Relaxed crystal structures

NiZn2Ga (P63/mmc), relaxed in r2SCAN:
{"group": "P6_3/mmc", "cell": {"a": 4.065, "c": 7.663}, "sites": [["Ni", "2c", "1/3", "2/3", 0.25], ["Zn", "4f", "1/3", "2/3", 0.576], ["Ga", "2b", 0, 0, 0.25]]}

Ni2BeGa (P4/mmm), relaxed in r2SCAN:
{"group": "P4/mmm", "cell": {"a": 2.613, "c": 6.048}, "sites": [["Be", "1a", 0, 0, 0], ["Ga", "1b", 0, 0, 0.5], ["Ni", "2h", 0.5, 0.5, 0.2178]]}

Ni2InGa (Pmm2), relaxed in r2SCAN:
{"group": "Pmm2", "cell": {"a": 4.311, "b": 4.996, "c": 8.663}, "sites": [["Ga", "1a", 0, 0, 0], ["Ga", "1b", 0, 0.5, 0.5007], ["Ni", "1b", 0, 0.5, 0.0031], ["Ni", "1a", 0, 0, 0.4943], ["Ni", "2g", 0, 0.2431, 0.2533], ["Ni", "2g", 0, 0.2495, 0.7491], ["Ga", "1c", 0.5, 0, 0.33], ["In", "1c", 0.5, 0, 0.6559], ["In", "1d", 0.5, 0.5, 0.8378], ["In", "1d", 0.5, 0.5, 0.1785]]}

Ni2InGa (P63/mmc), relaxed in r2SCAN:
{"group": "P6_3/mmc", "cell": {"a": 4.042, "c": 8.048}, "sites": [["Ni", "4f", "1/3", "2/3", 0.5813], ["In", "2c", "1/3", "2/3", 0.25], ["Ga", "2a", 0, 0, 0]]}

Ni2GaGe (Pmm2), relaxed in r2SCAN:
{"group": "Pmm2", "cell": {"a": 3.918, "b": 4.946, "c": 8.562}, "sites": [["Ga", "1a", 0, 0, 0], ["Ga", "1b", 0, 0.5, 0.4958], ["Ni", "1b", 0, 0.5, -0.0025], ["Ni", "1a", 0, 0, 0.4987], ["Ni", "2g", 0, 0.2511, 0.2467], ["Ni", "2g", 0, 0.2498, 0.7486], ["Ga", "1c", 0.5, 0, 0.3296], ["Ge", "1c", 0.5, 0, 0.6609], ["Ge", "1d", 0.5, 0.5, 0.8322], ["Ge", "1d", 0.5, 0.5, 0.1679]]}

Ni2GaGe (Pmm2), no spin, relaxed in r2SCAN:
{"group": "Pmm2", "cell": {"a": 4.024, "b": 4.89, "c": 8.46}, "sites": [["Ge", "1a", 0, 0, 0], ["Ge", "1b", 0, 0.5, 0.5058], ["Ni", "1b", 0, 0.5, 0.0029], ["Ni", "1a", 0, 0, 0.5021], ["Ni", "2g", 0, 0.2491, 0.2538], ["Ni", "2g", 0, 0.2499, 0.7522], ["Ge", "1c", 0.5, 0, 0.3366], ["Ga", "1c", 0.5, 0, 0.6711], ["Ga", "1d", 0.5, 0.5, 0.8353], ["Ga", "1d", 0.5, 0.5, 0.1681]]}

Co2GaAs (Pmm2), relaxed in r2SCAN:
{"group": "Pmm2", "cell": {"a": 3.724, "b": 5.02, "c": 8.699}, "sites": [["Ga", "1a", 0, 0, 0], ["Ga", "1b", 0, 0.5, 0.4908], ["Co", "1b", 0, 0.5, -0.0043], ["Co", "1a", 0, 0, 0.4974], ["Co", "2g", 0, 0.2523, 0.243], ["Co", "2g", 0, 0.2491, 0.7469], ["Ga", "1c", 0.5, 0, 0.3272], ["As", "1c", 0.5, 0, 0.6544], ["As", "1d", 0.5, 0.5, 0.8311], ["As", "1d", 0.5, 0.5, 0.1705]]}

Ni2ZnGa (Pmm2), relaxed in r2SCAN:
{"group": "Pmm2", "cell": {"a": 3.927, "b": 4.948, "c": 8.559}, "sites": [["Zn", "1a", 0, 0, 0], ["Zn", "1b", 0, 0.5, 0.4987], ["Ni", "1b", 0, 0.5, -0.0001], ["Ni", "1a", 0, 0, 0.4983], ["Ni", "2g", 0, 0.25, 0.25], ["Ni", "2g", 0, 0.2499, 0.7487], ["Zn", "1c", 0.5, 0, 0.3323], ["Ga", "1c", 0.5, 0, 0.6659], ["Ga", "1d", 0.5, 0.5, 0.8314], ["Ga", "1d", 0.5, 0.5, 0.1666]]}

Ni2InGa (Pmm2), no spin, relaxed in r2SCAN:
{"group": "Pmm2", "cell": {"a": 4.017, "b": 5.143, "c": 8.925}, "sites": [["In", "1a", 0, 0, 0], ["In", "1b", 0, 0.5, 0.4999], ["Ni", "1b", 0, 0.5, -0.0031], ["Ni", "1a", 0, 0, 0.5119], ["Ni", "2g", 0, 0.2612, 0.2444], ["Ni", "2g", 0, 0.2515, 0.752], ["In", "1c", 0.5, 0, 0.3366], ["Ga", "1c", 0.5, 0, 0.6778], ["Ga", "1d", 0.5, 0.5, 0.8322], ["Ga", "1d", 0.5, 0.5, 0.1563]]}

Ni2InGa (Pmm2), relaxed in r2SCAN:
{"group": "Pmm2", "cell": {"a": 4.015, "b": 5.143, "c": 8.924}, "sites": [["In", "1a", 0, 0, 0], ["In", "1b", 0, 0.5, 0.4999], ["Ni", "1b", 0, 0.5, -0.003], ["Ni", "1a", 0, 0, 0.512], ["Ni", "2g", 0, 0.2612, 0.2444], ["Ni", "2g", 0, 0.2515, 0.752], ["In", "1c", 0.5, 0, 0.3365], ["Ga", "1c", 0.5, 0, 0.6779], ["Ga", "1d", 0.5, 0.5, 0.8322], ["Ga", "1d", 0.5, 0.5, 0.1563]]}

Ni2InGa (P-6m2), relaxed in r2SCAN:
{"group": "P-6m2", "cell": {"a": 5.001, "c": 8.62}, "sites": [["Ni", "6n", 0.5025, 0.4975, 0.2576], ["Ga", "2g", 0, 0, 0.2571], ["In", "1c", "1/3", "2/3", 0], ["In", "1e", "2/3", "1/3", 0], ["In", "1d", "1/3", "2/3", 0.5], ["Ga", "1f", "2/3", "1/3", 0.5]]}
